Relaxed structures: Ti3Mo2

Biaxial strain was applied to Ti3Mo2 in the (0001) plane. Positive strain is tensile. Indices refer to the conventional cell of the ordered crystal (R-3m). On the cubic axes of the simpler crystal in which Ti and Mo aren't told apart, (0001) is of the type {111}. The atoms and the rest of the lattice relaxed, so that the only stress is the imposed one.

Ti3Mo2 (R-3m), relaxed in optB88-vdW (VASP):
{"group": "R-3m", "cell": {"a": 4.49, "c": 13.88}, "sites": [["Mo", "6c", 0, 0, 0.408], ["Ti", "3a", 0, 0, 0], ["Ti", "6c", 0, 0, 0.2105]]}

Ti3Mo2 (R-3m), relaxed in r2SCAN-L (VASP):
{"group": "R-3m", "cell": {"a": 4.504, "c": 13.913}, "sites": [["Mo", "6c", 0, 0, 0.4084], ["Ti", "3a", 0, 0, 0], ["Ti", "6c", 0, 0, 0.211]]}

Ti3Mo2 (R-3m), relaxed in HISS (our DFT code):
{"group": "R-3m", "cell": {"a": 4.463, "c": 14.016}, "sites": [["Mo", "6c", 0, 0, 0.4102], ["Ti", "3a", 0, 0, 0], ["Ti", "6c", 0, 0, 0.2143]]}

Ti3Mo2 (R-3m), -1% biaxial strain in the (0001) plane, relaxed in r2SCAN (our DFT code):
{"group": "R-3m", "cell": {"a": 4.449, "c": 14.012}, "sites": [["Mo", "6c", 0, 0, 0.4089], ["Ti", "3a", 0, 0, 0], ["Ti", "6c", 0, 0, 0.2117]]}

Ti3Mo2 (R-3m), -1% biaxial strain in the (0001) plane, relaxed in PBEsol (our DFT code):
{"group": "R-3m", "cell": {"a": 4.41, "c": 13.831}, "sites": [["Mo", "6c", 0, 0, 0.4079], ["Ti", "3a", 0, 0, 0], ["Ti", "6c", 0, 0, 0.2103]]}

Ti3Mo2 (R-3m), -1% biaxial strain in the (0001) plane, relaxed in optB88-vdW (VASP):
{"group": "R-3m", "cell": {"a": 4.446, "c": 14.0}, "sites": [["Mo", "6c", 0, 0, 0.4079], ["Ti", "3a", 0, 0, 0], ["Ti", "6c", 0, 0, 0.2106]]}

Ti3Mo2 (R-3m), -1% biaxial strain in the (0001) plane, relaxed in r2SCAN-L (VASP):
{"group": "R-3m", "cell": {"a": 4.459, "c": 14.026}, "sites": [["Mo", "6c", 0, 0, 0.4084], ["Ti", "3a", 0, 0, 0], ["Ti", "6c", 0, 0, 0.2111]]}

Ti3Mo2 (R-3m), -1% biaxial strain in the (0001) plane, relaxed in HSE06 (our DFT code):
{"group": "R-3m", "cell": {"a": 4.428, "c": 14.105}, "sites": [["Mo", "6c", 0, 0, 0.4101], ["Ti", "3a", 0, 0, 0], ["Ti", "6c", 0, 0, 0.214]]}

Ti3Mo2 (R-3m), -1% biaxial strain in the (0001) plane, relaxed in HISS (our DFT code):
{"group": "R-3m", "cell": {"a": 4.418, "c": 14.111}, "sites": [["Mo", "6c", 0, 0, 0.4103], ["Ti", "3a", 0, 0, 0], ["Ti", "6c", 0, 0, 0.2145]]}

Ti3Mo2 (R-3m), +1% biaxial strain in the (0001) plane, relaxed in r2SCAN (our DFT code):
{"group": "R-3m", "cell": {"a": 4.539, "c": 13.784}, "sites": [["Mo", "6c", 0, 0, 0.409], ["Ti", "3a", 0, 0, 0], ["Ti", "6c", 0, 0, 0.2114]]}

Ti3Mo2 (R-3m), +1% biaxial strain in the (0001) plane, relaxed in PBEsol (our DFT code):
{"group": "R-3m", "cell": {"a": 4.499, "c": 13.606}, "sites": [["Mo", "6c", 0, 0, 0.4081], ["Ti", "3a", 0, 0, 0], ["Ti", "6c", 0, 0, 0.2101]]}

Ti3Mo2 (R-3m), +1% biaxial strain in the (0001) plane, relaxed in optB88-vdW (VASP):
{"group": "R-3m", "cell": {"a": 4.535, "c": 13.763}, "sites": [["Mo", "6c", 0, 0, 0.4081], ["Ti", "3a", 0, 0, 0], ["Ti", "6c", 0, 0, 0.2104]]}

Ti3Mo2 (R-3m), +1% biaxial strain in the (0001) plane, relaxed in r2SCAN-L (VASP):
{"group": "R-3m", "cell": {"a": 4.549, "c": 13.807}, "sites": [["Mo", "6c", 0, 0, 0.4085], ["Ti", "3a", 0, 0, 0], ["Ti", "6c", 0, 0, 0.2109]]}

Ti3Mo2 (R-3m), +1% biaxial strain in the (0001) plane, relaxed in HSE06 (our DFT code):
{"group": "R-3m", "cell": {"a": 4.518, "c": 13.888}, "sites": [["Mo", "6c", 0, 0, 0.4099], ["Ti", "3a", 0, 0, 0], ["Ti", "6c", 0, 0, 0.2134]]}

Ti3Mo2 (R-3m), +1% biaxial strain in the (0001) plane, relaxed in HISS (our DFT code):
{"group": "R-3m", "cell": {"a": 4.507, "c": 13.943}, "sites": [["Mo", "6c", 0, 0, 0.4102], ["Ti", "3a", 0, 0, 0], ["Ti", "6c", 0, 0, 0.2142]]}

Ti3Mo2 (R-3m), +2% biaxial strain in the (0001) plane, relaxed in r2SCAN (our DFT code):
{"group": "R-3m", "cell": {"a": 4.584, "c": 13.677}, "sites": [["Mo", "6c", 0, 0, 0.409], ["Ti", "3a", 0, 0, 0], ["Ti", "6c", 0, 0, 0.2112]]}

Ti3Mo2 (R-3m), +2% biaxial strain in the (0001) plane, relaxed in PBEsol (our DFT code):
{"group": "R-3m", "cell": {"a": 4.544, "c": 13.5}, "sites": [["Mo", "6c", 0, 0, 0.4081], ["Ti", "3a", 0, 0, 0], ["Ti", "6c", 0, 0, 0.21]]}

Ti3Mo2 (R-3m), +2% biaxial strain in the (0001) plane, relaxed in optB88-vdW (VASP):
{"group": "R-3m", "cell": {"a": 4.58, "c": 13.653}, "sites": [["Mo", "6c", 0, 0, 0.4081], ["Ti", "3a", 0, 0, 0], ["Ti", "6c", 0, 0, 0.2103]]}

Ti3Mo2 (R-3m), +2% biaxial strain in the (0001) plane, relaxed in r2SCAN-L (VASP):
{"group": "R-3m", "cell": {"a": 4.594, "c": 13.703}, "sites": [["Mo", "6c", 0, 0, 0.4085], ["Ti", "3a", 0, 0, 0], ["Ti", "6c", 0, 0, 0.2107]]}

Ti3Mo2 (R-3m), +2% biaxial strain in the (0001) plane, relaxed in HSE06 (our DFT code):
{"group": "R-3m", "cell": {"a": 4.562, "c": 13.76}, "sites": [["Mo", "6c", 0, 0, 0.4097], ["Ti", "3a", 0, 0, 0], ["Ti", "6c", 0, 0, 0.2129]]}

Ti3Mo2 (R-3m), +2% biaxial strain in the (0001) plane, relaxed in HISS (our DFT code):
{"group": "R-3m", "cell": {"a": 4.551, "c": 13.857}, "sites": [["Mo", "6c", 0, 0, 0.4101], ["Ti", "3a", 0, 0, 0], ["Ti", "6c", 0, 0, 0.2141]]}

Ti3Mo2 (R-3m), +2% biaxial strain in the (0001) plane, other dimensions held, relaxed in r2SCAN (our DFT code):
{"group": "R-3m", "cell": {"a": 4.584, "c": 13.895}, "sites": [["Mo", "6c", 0, 0, 0.4094], ["Ti", "3a", 0, 0, 0], ["Ti", "6c", 0, 0, 0.2119]]}

Ti3Mo2 (R-3m), +2% biaxial strain in the (0001) plane, other dimensions held, relaxed in PBEsol (our DFT code):
{"group": "R-3m", "cell": {"a": 4.544, "c": 13.716}, "sites": [["Mo", "6c", 0, 0, 0.4086], ["Ti", "3a", 0, 0, 0], ["Ti", "6c", 0, 0, 0.2107]]}

Ti3Mo2 (R-3m), +2% biaxial strain in the (0001) plane, other dimensions held, relaxed in optB88-vdW (VASP):
{"group": "R-3m", "cell": {"a": 4.58, "c": 13.879}, "sites": [["Mo", "6c", 0, 0, 0.4085], ["Ti", "3a", 0, 0, 0], ["Ti", "6c", 0, 0, 0.211]]}

Ti3Mo2 (R-3m), +2% biaxial strain in the (0001) plane, other dimensions held, relaxed in r2SCAN-L (VASP):
{"group": "R-3m", "cell": {"a": 4.594, "c": 13.914}, "sites": [["Mo", "6c", 0, 0, 0.4089], ["Ti", "3a", 0, 0, 0], ["Ti", "6c", 0, 0, 0.2114]]}

Ti3Mo2 (R-3m), +2% biaxial strain in the (0001) plane, other dimensions held, relaxed in HSE06 (our DFT code):
{"group": "R-3m", "cell": {"a": 4.562, "c": 14.003}, "sites": [["Mo", "6c", 0, 0, 0.4102], ["Ti", "3a", 0, 0, 0], ["Ti", "6c", 0, 0, 0.214]]}

Ti3Mo2 (R-3m), +2% biaxial strain in the (0001) plane, other dimensions held, relaxed in HISS (our DFT code):
{"group": "R-3m", "cell": {"a": 4.551, "c": 14.026}, "sites": [["Mo", "6c", 0, 0, 0.4104], ["Ti", "3a", 0, 0, 0], ["Ti", "6c", 0, 0, 0.2146]]}
